Relaxed point defects in OAl2Si34C35 (Fmm2)

Each is one defect in a periodic cell, named by the atoms that it adds and removes. Nearby atoms may have rearranged, and its site needn't be the most stable one. Unless it was free, the lattice is the bulk crystal's, which may come from another functional.

O in place of one Si atom (Al2C35O2Si33, charge -4), loosely relaxed in r2SCAN:
72
Lattice="0 0 8.7317 -9.2529 0 4.3659 0 -9.2577 4.3659" pbc="T T T"
Al -1.546 -0.012 1.039
C -1.553 -1.624 2.214
Si -3.085 -1.554 3.253
Si -0.006 -1.558 3.257
C -3.093 -0.024 4.335
C -6.168 -3.057 4.358
C -3.1 -3.103 4.357
C -0.004 -3.124 4.374
C -0.013 -0.016 4.353
Si -4.617 -6.173 5.439
Si -4.639 -3.081 5.444
Si -1.553 -3.095 5.446
Si -1.555 -6.161 5.495
Si -7.722 -3.07 5.464
C -4.582 -7.703 6.523
C -7.708 -4.637 6.526
C -4.636 -4.621 6.537
C -7.748 -1.55 6.532
C -1.556 -1.553 6.532
C -4.642 -1.546 6.506
C -1.515 -7.673 6.573
C -1.561 -4.606 6.563
Si -6.2 -7.707 7.567
Si -3.062 -7.718 7.618
Si -9.238 -4.698 7.638
Si -6.187 -4.636 7.63
Si -3.101 -4.623 7.639
Si -0.026 -1.643 7.601
Si -6.209 -1.532 7.585
Si -3.112 -1.528 7.614
C -6.152 -9.227 8.646
O -8.904 -7.474 8.605
C -6.179 -6.164 8.72
C -3.097 -6.154 8.707
C -0.007 -6.173 8.746
C -6.177 -3.083 8.712
C -3.094 -3.08 8.719
C -0.011 -3.143 8.718
C -6.177 -0.031 8.695
C -3.149 -0.002 8.652
O -0.082 -0.481 8.78
C -9.209 -6.124 8.895
Al -7.854 -9.048 9.658
Si -4.663 -9.237 9.775
Si -1.545 -9.21 9.838
Si -4.636 -6.176 9.799
Si -7.713 -3.083 9.825
Si -4.634 -3.077 9.804
Si -1.548 -3.11 9.834
Si -1.544 -6.236 9.85
Si -7.68 -6.133 9.897
C -1.671 -7.726 10.827
C -4.672 -7.702 10.897
C -1.541 -4.66 10.905
C -4.614 -4.615 10.896
C -7.733 -1.533 10.911
C -4.636 -1.547 10.886
C -7.711 -7.615 11.01
C -7.676 -4.576 10.957
Si -3.067 -7.726 11.945
Si -9.246 -7.7 12.024
Si -6.185 -7.704 12.011
Si -9.25 -4.664 12.015
Si -6.144 -4.596 12.014
Si -3.07 -4.647 11.995
Si -6.176 -1.505 11.99
C -3.079 -6.179 13.085
C -6.134 -6.123 13.076
Si -4.633 -9.25 14.144
Si -7.724 -9.209 14.182
Si -7.698 -6.213 14.186
C -7.539 -7.714 15.111

O in place of one Si atom (Al2C35O2Si33, charge +1, atomic moments summing to 0.6 μB), loosely relaxed in r2SCAN:
72
Lattice="0 0 8.7317 -9.2529 0 4.3659 0 -9.2577 4.3659" pbc="T T T"
Al -1.531 -0.029 1.072
C -1.54 -1.616 2.248
Si -0.024 -4.582 3.235
Si -0.005 -1.562 3.282
Si -3.068 -1.531 3.298
C -0.088 -6.23 4.21
C -6.116 -0.008 4.317
C -3.122 -6.152 4.377
C -3.104 -3.077 4.394
C -0.012 -3.11 4.399
C -0.001 0.001 4.372
Si -1.592 -6.19 5.441
Si -4.653 -6.156 5.467
Si -7.717 -3.089 5.469
Si -4.656 -3.083 5.461
Si -1.558 -3.075 5.467
Al -7.716 -0.045 5.451
C -4.621 -7.706 6.534
C -1.546 -4.638 6.531
C -4.65 -1.543 6.543
C -1.523 -7.671 6.568
C -7.719 -4.634 6.556
C -4.648 -4.623 6.558
C -7.723 -1.627 6.608
C -1.53 -1.528 6.588
Si -3.066 -7.703 7.645
Si -0.004 -7.696 7.635
Si -3.101 -4.621 7.633
Si -0.015 -4.644 7.625
Si -6.193 -1.559 7.647
Si -3.114 -1.526 7.635
Si -6.135 -7.723 7.681
Si -6.182 -4.622 7.654
Si 0 -1.604 7.658
C -6.177 -6.173 8.727
C -3.095 -6.165 8.743
C -0.016 -6.163 8.743
C -3.091 -3.082 8.722
C -0.007 -3.122 8.735
C -3.042 -9.223 8.784
C -6.17 -3.088 8.758
Si -4.629 -9.25 9.823
Si -7.736 -6.227 9.774
Si -4.639 -6.161 9.832
Si -1.551 -6.107 9.807
Si -7.72 -3.093 9.83
Si -4.624 -3.078 9.83
Si -1.56 -3.069 9.821
Si -7.739 -0.04 9.815
Si -1.482 -9.226 9.879
C -7.743 -7.681 10.924
C -4.618 -7.701 10.908
C -7.749 -4.657 10.875
C -4.639 -4.623 10.919
C -1.571 -4.609 10.92
C -7.724 -1.542 10.944
C -4.606 -1.538 10.915
C -1.44 -7.588 11.027
O -0.193 -7.325 11.869
Si -6.192 -7.709 11.991
Si -3.102 -7.692 12.047
Si -6.194 -4.631 11.986
Si -3.111 -4.606 12.018
Si -6.149 -1.537 12.004
C -3.128 -9.255 13.046
C -6.181 -9.247 13.108
C -6.179 -6.172 13.094
C -6.189 -3.093 13.083
O -9.247 -0.336 13.168
Si -4.62 -9.254 14.179
Si -7.732 -6.119 14.163
C -7.575 -7.69 15.168

O in place of one Si atom (Al2C35O2Si33, charge -1, atomic moments summing to 0.5 μB), loosely relaxed in r2SCAN:
72
Lattice="0 0 8.7317 -9.2529 0 4.3659 0 -9.2577 4.3659" pbc="T T T"
Al -1.52 -0.005 1.064
C -1.531 -1.592 2.23
Si -0.031 -4.597 3.247
Si -0.004 -1.559 3.287
Si -3.05 -1.528 3.292
C -0.148 -6.174 4.261
C -6.106 -0.008 4.311
C -3.127 -6.146 4.375
C -3.095 -3.075 4.385
C -0.011 -3.096 4.394
Al -7.704 -0.05 5.446
Si -4.649 -6.164 5.461
Si -1.6 -6.157 5.474
Si -7.716 -3.102 5.476
Si -4.644 -3.089 5.454
Si -1.548 -3.07 5.473
C -4.587 -7.708 6.536
C -4.636 -1.552 6.531
C -1.518 -7.652 6.566
C -7.723 -4.646 6.553
C -4.649 -4.624 6.558
C -1.562 -4.609 6.555
C -7.719 -1.63 6.605
C -1.517 -1.516 6.586
Si -6.128 -7.735 7.634
Si -3.048 -7.702 7.636
Si -0.006 -7.695 7.642
Si -3.102 -4.615 7.647
Si -0.017 -4.648 7.639
Si -6.18 -1.565 7.634
Si -3.103 -1.522 7.634
Si -6.188 -4.635 7.651
C -6.188 -6.186 8.719
C -3.097 -6.16 8.739
C -3.091 -3.07 8.725
C -0.002 -3.121 8.736
C -6.162 -0.015 8.711
C -3.035 -9.219 8.781
C -0.011 -6.164 8.752
C -6.167 -3.093 8.752
Si -4.624 -9.252 9.812
Si -7.765 -6.228 9.763
Si -4.647 -6.166 9.819
Si -1.551 -6.119 9.827
Si -7.721 -3.097 9.827
Si -4.62 -3.078 9.827
Si -1.555 -3.065 9.835
Si -7.7 -0.018 9.808
Si -1.474 -9.204 9.895
C -7.752 -7.68 10.916
C -4.645 -7.702 10.898
C -7.752 -4.656 10.875
C -4.637 -4.622 10.91
C -1.57 -4.598 10.906
C -7.712 -1.546 10.932
C -4.603 -1.538 10.913
C -1.531 -7.574 11.024
Si -6.201 -7.715 11.983
Si -3.133 -7.692 12.03
O -0.371 -7.364 12.041
Si -6.192 -4.64 11.983
Si -3.101 -4.612 12.013
Si -9.237 -1.607 12.02
Si -6.144 -1.539 12.002
C -3.126 -9.246 13.035
C -9.243 -9.249 13.108
C -6.177 -6.167 13.081
C -6.185 -3.099 13.083
O -9.229 -0.357 13.172
Si -4.609 -9.253 14.169
Si -7.718 -6.17 14.186
C -7.494 -7.729 15.134

O in place of one Si atom (Al2C35O2Si33, charge -3, atomic moments summing to 0.6 μB), loosely relaxed in r2SCAN:
72
Lattice="0 0 8.7317 -9.2529 0 4.3659 0 -9.2577 4.3659" pbc="T T T"
Al -1.561 -0.032 1.05
C -1.558 -1.63 2.218
Si -3.09 -1.562 3.257
Si -0.015 -1.56 3.26
C -3.095 -0.026 4.332
C -6.173 -3.063 4.364
C -3.104 -3.103 4.365
C -0.009 -3.11 4.38
C -0.023 -0.012 4.351
Si -4.613 -6.171 5.443
Si -1.536 -6.177 5.465
Si -7.727 -3.067 5.466
Si -4.642 -3.079 5.45
Si -1.557 -3.094 5.451
C -4.598 -7.705 6.523
C -7.713 -4.631 6.537
C -4.638 -4.62 6.538
C -1.551 -4.62 6.547
C -7.749 -1.559 6.546
C -1.56 -1.552 6.539
C -4.653 -1.543 6.519
C -1.514 -7.679 6.558
Si -6.166 -7.698 7.621
Si -3.062 -7.72 7.618
Si -0.002 -7.698 7.647
Si -9.249 -4.664 7.639
Si -0.004 -4.657 7.646
Si -6.181 -4.628 7.638
Si -3.095 -4.627 7.632
Si -0.038 -1.633 7.617
Si -6.216 -1.532 7.602
Si -3.117 -1.531 7.619
O -8.79 -7.42 8.41
C -6.145 -9.236 8.653
C -6.163 -6.151 8.732
C -3.091 -6.156 8.706
C -0.012 -6.17 8.744
C -6.182 -3.079 8.725
C -3.098 -3.085 8.718
C -0.017 -3.137 8.724
C -6.192 -0.009 8.715
C -3.155 -0.004 8.655
C -9.178 -6.117 8.841
O -0.077 -0.448 8.789
Al -7.824 -9.106 9.688
Si -4.654 -9.242 9.782
Si -1.556 -9.218 9.835
Si -4.623 -6.174 9.808
Si -7.722 -3.083 9.831
Si -4.635 -3.084 9.81
Si -1.557 -3.112 9.836
Si -1.549 -6.234 9.852
Si -7.674 -6.126 9.889
C -1.657 -7.733 10.824
C -4.666 -7.705 10.901
C -1.546 -4.659 10.907
C -4.621 -4.623 10.907
C -4.64 -1.551 10.886
C -7.743 -1.53 10.926
C -7.724 -7.625 10.984
C -7.682 -4.579 10.959
Si -3.062 -7.73 11.949
Si -6.192 -7.704 11.997
Si -6.153 -4.602 12.02
Si -3.075 -4.647 12.001
Si -6.172 -1.514 11.995
C -3.078 -6.184 13.084
C -6.148 -6.144 13.09
Si -4.632 -9.253 14.151
Si -7.75 -9.249 14.174
Si -7.716 -6.165 14.173
C -7.516 -7.706 15.117

C in place of one Al atom (AlC36OSi34, charge +1), loosely relaxed in r2SCAN:
72
Lattice="0 0 8.7317 -9.2529 0 4.3659 0 -9.2577 4.3659" pbc="T T T"
Al -1.567 0 1.068
C -1.522 -1.593 2.206
Si -3.076 -1.55 3.272
C -3.093 -6.18 4.378
C -0.003 -6.225 4.361
C -3.086 -3.093 4.36
C -3.11 0 4.357
C -0.013 0 4.378
C -6.342 -0.001 4.565
Si -4.623 -3.101 5.449
Si -1.542 -3.079 5.435
Si -7.693 -3.018 5.424
Si -1.568 -0.001 5.449
Si -4.635 -6.187 5.475
Si -1.547 -6.17 5.474
Si -4.609 0 5.503
C -7.315 -0.001 5.745
C -7.664 -1.317 6.429
C -7.71 -4.578 6.537
C -4.63 -4.631 6.548
C -1.536 -4.606 6.539
C -4.628 -1.561 6.54
C -1.564 -1.539 6.534
C -4.656 -7.736 6.589
C -1.521 -7.664 6.571
Si -3.075 -7.708 7.637
Si -9.251 -4.633 7.629
Si -6.17 -4.61 7.631
Si -3.084 -4.619 7.641
Si -0.037 -1.551 7.581
Si -9.25 -1.498 7.617
Si -3.101 -1.542 7.648
Si -6.207 -7.71 7.701
Si -6.128 -1.516 7.657
O -0.165 -0.002 8.459
C -6.165 -6.151 8.724
C -3.086 -6.166 8.726
C -9.226 -3.077 8.709
C -6.181 -3.069 8.726
C -3.093 -3.079 8.745
C -0.004 -3.034 8.728
C -6.18 0 8.75
C -3.165 -0.001 8.678
Si -7.692 -6.241 9.789
Si -4.622 -6.157 9.815
Si -1.542 -6.179 9.801
Si -7.714 -3.105 9.822
Si -4.636 -3.071 9.841
Si -1.548 -3.087 9.84
Si -7.723 -0.001 9.823
Si -4.631 0 9.838
C -7.66 -7.941 10.798
C -4.627 -7.698 10.907
C -1.563 -7.72 10.9
C -7.711 -4.682 10.902
C -1.536 -4.653 10.905
C -4.631 -4.627 10.914
C -7.726 -1.535 10.936
C -4.655 -1.523 10.955
Si -0.037 -7.708 11.947
Si -9.249 -7.76 11.982
Si -6.127 -7.741 12.023
Si -3.1 -7.717 12.014
Si -9.25 -4.626 11.995
Si -6.171 -4.648 11.997
Si -3.085 -4.639 12.007
Si -6.207 -1.549 12.068
C -9.226 -6.182 13.076
C -6.18 -6.19 13.092
C -6.166 -3.108 13.09
Si -7.713 -6.154 14.187
C -7.727 -7.725 15.301

Al in place of one O atom (Al3C35Si34, charge +1), loosely relaxed in r2SCAN:
72
Lattice="0 0 8.7317 -9.2529 0 4.3659 0 -9.2577 4.3659" pbc="T T T"
Al -1.531 0 1.06
C -1.523 -1.607 2.203
Si -0.027 -4.566 3.29
Si -3.067 -1.554 3.265
Si -0.036 -1.575 3.301
C -6.218 -0.003 4.286
C -0.031 -6.026 4.414
C -3.114 -3.097 4.362
C -0.03 -3.066 4.411
C -3.1 -0.002 4.364
C -0.037 -0.002 4.356
Si -4.627 -6.153 5.468
Si -1.576 -6.144 5.49
Si -7.73 -3.12 5.479
Si -4.645 -3.097 5.459
Si -1.584 -3.107 5.458
Si -4.636 -0.001 5.461
Si -1.561 -0.002 5.479
C -4.612 -7.711 6.533
C -4.67 -1.553 6.534
C -1.608 -1.573 6.538
C -1.522 -7.653 6.569
C -7.728 -4.649 6.571
C -4.643 -4.621 6.562
C -1.573 -4.618 6.572
C -7.736 -1.676 6.651
Si -3.067 -7.707 7.631
Si -6.109 -7.645 7.618
Si -6.185 -4.628 7.648
Si -0.13 -1.815 7.647
Si -3.132 -1.546 7.642
Si -0.036 -7.686 7.668
Si -0.027 -4.693 7.657
Si -3.108 -4.621 7.652
Si -6.174 -1.601 7.674
C -6.19 -6.166 8.738
C -3.113 -6.165 8.729
C -3.104 -3.087 8.739
C -6.176 -0.002 8.715
C -3.139 -0.002 8.662
C -0.031 -6.196 8.778
C -0.029 -3.233 8.779
C -6.173 -3.111 8.767
Si -7.732 -0.003 9.716
Si -4.645 -6.164 9.824
Si -1.583 -6.152 9.826
Si -7.731 -6.139 9.846
Si -7.735 -3.102 9.828
Si -4.627 -3.108 9.833
Si -4.615 -0.002 9.807
Si -1.575 -3.115 9.855
Al -7.487 -9.256 10.212
C -4.671 -7.707 10.9
C -1.605 -7.688 10.909
C -7.729 -4.611 10.937
C -4.644 -4.64 10.927
C -1.573 -4.641 10.938
C -4.611 -1.551 10.899
C -7.713 -1.534 10.907
C -7.736 -7.581 11.02
Si -6.174 -7.66 12.041
Si -3.132 -7.715 12.009
Si -0.132 -7.449 12.025
Si -6.186 -4.634 12.013
Si -3.109 -4.64 12.017
Si -6.107 -1.618 11.983
Al -8.098 -0.006 12.251
C -6.174 -6.151 13.135
C -3.105 -6.173 13.105
C -6.189 -3.096 13.104
Si -7.736 -6.16 14.197
C -7.717 -7.731 15.278

Al in place of one O atom (Al3C35Si34, charge +3), loosely relaxed in r2SCAN:
72
Lattice="0 0 8.7317 -9.2529 0 4.3659 0 -9.2577 4.3659" pbc="T T T"
Al -1.805 0.001 1.482
C -1.533 -1.676 2.27
Si -3.1 -1.593 3.3
C -6.115 0 4.287
C -3.088 0.001 4.342
C -3.086 -6.153 4.369
C -3.098 -3.099 4.396
Si -1.531 0.001 5.309
Si -1.544 -3.13 5.437
Si -4.641 0.001 5.437
Si -4.627 -6.156 5.461
Si -1.554 -6.149 5.468
Si -7.683 -3.101 5.476
Si -4.646 -3.109 5.46
Al -7.606 0 5.525
C -4.601 -7.702 6.53
C -4.659 -1.551 6.522
C -1.533 -7.58 6.636
C -7.696 -4.638 6.557
C -4.627 -4.634 6.558
C -1.544 -4.612 6.559
C -7.737 -1.622 6.579
C -1.533 -1.526 6.555
Si -6.127 -7.71 7.64
Si -9.245 -4.584 7.625
Si -6.16 -4.635 7.645
Si -3.091 -4.636 7.641
Si -9.237 -1.579 7.647
Si -6.191 -1.559 7.637
Si -3.201 -1.637 7.629
Si -3.1 -7.663 7.666
Al -1.336 -0.001 7.813
C -6.165 -6.171 8.728
C -6.152 -3.096 8.729
C -3.086 -3.105 8.736
C -9.229 0 8.703
C -6.16 0 8.717
C -3.097 0 8.657
C -3.097 -6.158 8.763
C -9.243 -6.127 8.759
C -9.244 -3.094 8.766
Si -7.683 -6.155 9.84
Si -4.646 -6.147 9.827
Si -1.544 -6.125 9.804
Si -7.68 -3.123 9.799
Si -4.628 -3.1 9.827
Si -1.554 -3.107 9.835
Si -7.698 0 9.797
Si -4.653 0.001 9.837
C -4.659 -7.705 10.888
C -1.531 -7.731 10.922
C -7.737 -7.635 10.944
C -7.698 -4.619 10.921
C -4.628 -4.623 10.924
C -1.545 -4.644 10.926
C -4.601 -1.554 10.897
C -7.658 -1.548 10.883
Si -9.134 -1.839 11.876
Si -9.237 -7.677 12.014
Si -6.192 -7.698 12.003
Si -3.201 -7.62 11.994
Si -9.245 -4.671 11.99
Si -6.162 -4.621 12.011
Si -3.092 -4.621 12.008
Si -6.127 -1.547 12.007
C -9.244 -6.164 13.134
C -6.153 -6.162 13.096
C -9.243 -3.132 13.129
C -6.166 -3.086 13.094
Si -7.68 -6.133 14.167
C -7.66 -7.711 15.25
Si -9.135 -7.422 16.242

Al in place of one O atom (Al3C35Si34, charge -1), loosely relaxed in r2SCAN:
72
Lattice="0 0 8.7317 -9.2529 0 4.3659 0 -9.2577 4.3659" pbc="T T T"
C -1.571 -1.697 2.32
Si -3.099 -1.59 3.307
C -6.182 0.001 4.29
C -3.08 -6.168 4.362
C -3.109 -3.112 4.406
C -3.105 0 4.365
C 0 0 4.357
Si -4.624 -6.173 5.445
Si -4.694 0 5.426
Si -1.541 -0.001 5.393
Si -1.534 -6.163 5.472
Si -7.705 -3.097 5.475
Si -4.65 -3.103 5.464
Si -1.54 -3.088 5.472
Al -1.653 -9.254 5.817
C -4.599 -7.708 6.528
C -7.765 -1.591 6.54
C -4.664 -1.548 6.522
C -7.697 -4.635 6.551
C -4.626 -4.642 6.551
C -1.542 -4.615 6.556
C -1.552 -1.526 6.566
C -1.57 -7.559 6.692
Si -6.137 -7.722 7.619
Si -9.245 -4.577 7.644
Si -6.161 -4.641 7.632
Si -3.083 -4.636 7.645
Si -9.25 -1.571 7.649
Si -3.158 -1.582 7.624
Si -6.224 -1.542 7.601
Si -3.099 -7.667 7.677
Al -1.041 -0.001 8.011
C -6.168 -6.175 8.725
C -9.234 -6.05 8.75
C -6.147 -3.102 8.695
C -3.08 -3.091 8.727
C -6.185 0.001 8.711
C -3.103 -0.001 8.665
C -3.107 -6.148 8.774
C -9.245 -3.071 8.765
Al -7.989 -9.255 9.651
Si -7.705 -6.159 9.842
Si -4.648 -6.155 9.831
Si -1.538 -6.169 9.841
Si -7.673 -3.116 9.787
Si -4.625 -3.084 9.812
Si -1.533 -3.094 9.836
Si -7.71 0 9.819
Si -4.622 -0.001 9.801
C -7.612 -1.602 10.831
C -7.765 -7.664 10.908
C -4.663 -7.71 10.888
C -1.546 -7.734 10.941
C -7.695 -4.62 10.916
C -4.624 -4.615 10.916
C -1.54 -4.642 10.923
C -4.6 -1.55 10.894
Si -9.249 -7.687 12.017
Si -6.223 -7.715 11.968
Si -3.157 -7.675 11.992
Si -9.245 -4.679 12.009
Si -6.16 -4.614 11.998
Si -3.083 -4.623 12.01
Si -9.058 -1.76 11.965
Si -6.138 -1.535 11.984
C -9.243 -6.186 13.133
C -6.147 -6.155 13.062
C -9.233 -3.205 13.11
C -6.169 -3.082 13.09
Si -7.674 -6.139 14.156
C -7.614 -7.654 15.202
Si -9.058 -7.495 16.344

Al in place of one O atom (Al3C35Si34, charge -3), relaxed in r2SCAN:
72
Lattice="0 0 8.7317 -9.2529 0 4.3659 0 -9.2577 4.3659" pbc="T T T"
Al -0.005 -0.007 0.015
C -1.58 -1.677 2.304
Si -0.002 -4.595 3.274
Si -3.101 -1.586 3.306
Si -0.004 -1.563 3.282
C -6.025 -0.003 4.3
C -0.002 -6.075 4.369
C -3.138 -3.138 4.376
C -0.001 -3.086 4.38
C -3.058 -0.001 4.367
C -0.001 -0.003 4.357
Si -1.571 -3.11 5.424
Si -4.593 -0.002 5.445
Si -1.531 -0.001 5.44
Si -4.604 -6.162 5.458
Si -1.539 -6.179 5.468
Si -7.72 -3.082 5.467
Si -4.654 -3.102 5.462
Al -1.839 -9.255 5.699
C -4.624 -7.702 6.536
C -7.706 -4.637 6.545
C -1.553 -4.622 6.546
C -4.631 -1.559 6.538
C -1.59 -1.587 6.46
C -4.63 -4.634 6.552
C -1.581 -7.581 6.675
C -7.685 -1.675 6.668
Si -6.169 -7.73 7.629
Si -6.162 -4.65 7.637
Si -0.002 -4.668 7.639
Si -3.094 -4.61 7.64
Si -3.083 -1.528 7.631
Si -3.101 -7.673 7.676
Si -0.004 -7.699 7.651
Si -6.159 -1.583 7.668
C -6.185 -6.188 8.728
C -0.001 -6.176 8.747
C -3.138 -6.121 8.743
C -0.001 -3.187 8.731
C -6.118 -3.139 8.732
C -3.07 -3.072 8.726
C -6.201 -0.003 8.73
C -3.231 0 8.67
Si -7.72 -6.181 9.834
Si -4.653 -6.16 9.827
Si -1.571 -6.149 9.792
Si -7.682 -3.115 9.788
Si -4.603 -3.099 9.824
Si -1.538 -3.081 9.833
Si -7.723 -0.003 9.808
Si -4.666 -0.001 9.809
Al -7.415 -9.256 10.065
C -1.593 -7.671 10.828
C -7.653 -1.595 10.827
C -4.633 -7.702 10.902
C -7.703 -4.625 10.909
C -4.628 -4.627 10.917
C -1.551 -4.637 10.912
C -4.623 -1.558 10.902
C -7.683 -7.586 11.04
Si -0.003 -7.491 11.839
Si -9.247 -1.771 11.832
Si -6.158 -7.679 12.037
Si -3.085 -7.73 11.997
Si -6.161 -4.61 12.004
Si -3.094 -4.65 12.006
Si -6.167 -1.532 11.993
C -3.071 -6.188 13.092
C -6.119 -6.123 13.101
C -6.184 -3.074 13.094
Si -7.685 -6.146 14.158
C -7.657 -7.667 15.199

Al in place of one O atom (Al3C35Si34, charge +2, atomic moments summing to 0.5 μB), loosely relaxed in r2SCAN:
72
Lattice="0 0 8.7317 -9.2529 0 4.3659 0 -9.2577 4.3659" pbc="T T T"
Al -1.607 -0.001 1.124
C -1.529 -1.617 2.213
Si -0.028 -4.576 3.284
Si -3.075 -1.558 3.274
Si -0.036 -1.579 3.298
C -6.195 -0.002 4.29
C -0.029 -6.077 4.408
C -3.117 -3.097 4.367
C -0.029 -3.079 4.413
C -3.103 -0.002 4.363
C -0.04 -0.002 4.352
Si -4.624 -6.15 5.469
Si -1.581 -6.148 5.488
Si -7.726 -3.115 5.48
Si -4.644 -3.1 5.465
Si -1.59 -3.116 5.451
Si -4.625 -0.001 5.47
Si -1.567 -0.002 5.463
C -4.612 -7.708 6.532
C -4.671 -1.554 6.537
C -1.61 -1.564 6.534
C -1.529 -7.644 6.579
C -7.729 -4.646 6.573
C -4.644 -4.623 6.566
C -1.572 -4.618 6.57
C -7.737 -1.677 6.65
Si -3.075 -7.703 7.64
Si -6.089 -7.633 7.627
Si -0.133 -1.82 7.586
Si -3.138 -1.547 7.646
Si -0.036 -7.682 7.664
Si -0.028 -4.684 7.65
Si -6.184 -4.626 7.651
Si -3.109 -4.622 7.653
Si -6.172 -1.6 7.677
C -6.188 -6.161 8.743
C -3.116 -6.165 8.734
C -3.104 -3.088 8.738
C -6.182 -0.001 8.717
C -3.149 -0.002 8.665
C -0.029 -6.182 8.781
C -0.03 -3.185 8.775
C -6.173 -3.107 8.772
Si -7.738 -0.002 9.704
Si -4.644 -6.161 9.831
Si -7.726 -6.144 9.846
Si -1.588 -6.145 9.819
Si -7.732 -3.116 9.824
Si -4.625 -3.11 9.835
Si -4.626 -0.002 9.811
Si -1.582 -3.112 9.854
Al -7.462 -9.256 10.225
C -4.67 -7.706 10.903
C -1.607 -7.699 10.903
C -7.73 -4.613 10.938
C -4.646 -4.638 10.931
C -1.573 -4.642 10.937
C -4.612 -1.553 10.898
C -7.723 -1.53 10.92
C -7.736 -7.581 11.018
Si -6.171 -7.659 12.044
Si -3.137 -7.714 12.013
Si -0.131 -7.445 11.957
Si -6.185 -4.635 12.017
Si -3.11 -4.639 12.018
Si -6.089 -1.628 11.993
Al -8.013 -0.005 12.22
C -6.173 -6.154 13.14
C -3.104 -6.173 13.104
C -6.188 -3.1 13.109
Si -7.732 -6.143 14.191
C -7.726 -7.73 15.288

Al in place of one O atom (Al3C35Si34, charge -2, atomic moments summing to 0.4 μB), relaxed in r2SCAN:
72
Lattice="0 0 8.7317 -9.2529 0 4.3659 0 -9.2577 4.3659" pbc="T T T"
Al -1.813 0.001 1.363
C -1.571 -1.68 2.296
Si -0.002 -4.59 3.274
Si -3.101 -1.591 3.303
Si -0.001 -1.568 3.289
C -6.07 -0.002 4.306
C -0.003 -6.073 4.37
C -3.135 -3.137 4.372
C -0.002 -3.086 4.385
C -3.069 -0.002 4.358
C -0.001 -0.003 4.357
Si -1.574 -3.116 5.423
Si -4.605 -0.002 5.44
Si -1.538 -0.002 5.438
Si -4.605 -6.162 5.461
Si -1.54 -6.168 5.469
Si -7.718 -3.091 5.469
Si -4.653 -3.098 5.46
Al -7.443 0.001 5.734
C -4.62 -7.705 6.537
C -7.707 -4.638 6.548
C -1.552 -4.621 6.547
C -4.634 -1.556 6.537
C -1.601 -1.59 6.458
C -4.63 -4.63 6.552
C -1.57 -7.582 6.666
C -7.683 -1.681 6.668
Si -0.008 -1.796 7.452
Si -6.167 -7.725 7.629
Si -0.002 -4.672 7.639
Si -6.166 -4.649 7.637
Si -3.093 -4.61 7.637
Si -3.088 -1.537 7.628
Si -3.1 -7.67 7.671
Si 0 -7.694 7.657
Si -6.155 -1.591 7.671
C -6.184 -6.186 8.727
C -3.135 -6.123 8.738
C -0.002 -3.189 8.732
C -6.122 -3.137 8.739
C -3.073 -3.075 8.727
C -6.185 -0.002 8.727
C -3.181 -0.001 8.672
C -0.001 -6.176 8.752
Si -7.717 -6.171 9.836
Si -4.652 -6.163 9.826
Si -1.573 -6.144 9.791
Si -7.684 -3.116 9.792
Si -4.604 -3.098 9.827
Si -1.54 -3.093 9.833
Si -7.718 -0.002 9.807
Si -4.65 -0.002 9.806
C -1.601 -7.67 10.827
C -7.655 -1.589 10.831
C -4.635 -7.705 10.903
C -7.705 -4.622 10.912
C -4.628 -4.63 10.918
C -1.55 -4.64 10.914
C -4.621 -1.555 10.903
C -7.682 -7.581 11.039
Si -0.007 -7.465 11.822
Si -6.154 -7.67 12.039
Si -3.089 -7.723 11.994
Si -3.092 -4.65 12.003
Si -6.165 -4.611 12.003
Si -6.167 -1.536 11.994
C -3.073 -6.185 13.094
C -6.122 -6.124 13.105
C -6.184 -3.075 13.093
Al -9.249 -0.005 13.068
Si -7.685 -6.144 14.161
C -7.655 -7.671 15.2

Al in place of one C atom (Al3C34OSi34, charge -1), relaxed in r2SCAN:
72
Lattice="0 0 8.7317 -9.2529 0 4.3659 0 -9.2577 4.3659" pbc="T T T"
C -1.524 -1.596 2.209
Si -0.001 -4.441 3.101
Si -3.075 -1.563 3.263
C -3.079 -3.097 4.372
C -6.129 -3.043 4.365
C -3.112 -0.042 4.364
Si -7.673 -3.059 5.44
Si -4.643 -0.007 5.448
Si -1.564 -0.029 5.4
Al -1.59 -9.236 5.486
Si -4.662 -6.166 5.469
Si -4.616 -3.08 5.464
Si -1.546 -3.101 5.458
Si -1.799 -6.156 5.659
C -4.616 -7.712 6.54
C -7.656 -4.594 6.48
C -4.637 -1.548 6.537
C -1.546 -1.541 6.543
C -4.628 -4.62 6.559
C -1.596 -4.56 6.639
C -7.724 -1.596 6.575
C -1.574 -7.696 6.676
Si -6.147 -7.717 7.635
Si -6.169 -4.631 7.643
Si -6.174 -1.564 7.629
Si -9.251 -1.535 7.638
Si -3.112 -1.524 7.632
Si -3.102 -7.734 7.682
Si 0.001 -7.685 7.663
Si -3.114 -4.595 7.689
Si 0.001 -4.629 7.653
C -6.125 -9.247 8.669
C -6.07 -6.17 8.728
C -6.171 -3.097 8.738
C -3.122 -3.043 8.734
C -6.137 -0.041 8.729
Al -9.251 -6.205 8.797
C -3.073 -6.167 8.752
C -9.252 -3.037 8.751
Si -4.587 -6.167 9.835
Si -1.538 -6.165 9.817
Si -7.705 -3.102 9.823
Si -4.636 -3.079 9.831
Si -1.576 -3.058 9.804
Si -7.686 -0.03 9.768
Si -4.607 -0.006 9.813
Al -7.661 -9.237 9.85
Si -7.449 -6.157 10.024
C -1.584 -7.775 10.841
C -1.592 -4.593 10.842
C -4.633 -7.713 10.907
C -4.622 -4.62 10.926
C -7.702 -1.541 10.908
C -4.612 -1.546 10.903
C -7.68 -7.696 11.041
C -7.657 -4.562 11.004
Si -9.251 -1.653 11.923
Si -6.15 -7.733 12.048
Si -3.1 -7.715 12.002
Si -3.081 -4.631 12.009
Si -6.137 -1.523 11.997
Si -6.138 -4.596 12.054
O -9.25 -0.173 12.928
C -3.124 -9.246 13.035
C -9.251 -9.25 13.087
C -6.176 -6.167 13.118
C -3.178 -6.169 13.094
C -9.251 -6.15 13.124
C -9.25 -3.069 13.098
Si -7.712 -6.166 14.184
C -7.662 -7.776 15.209
Si -9.251 -7.897 16.165
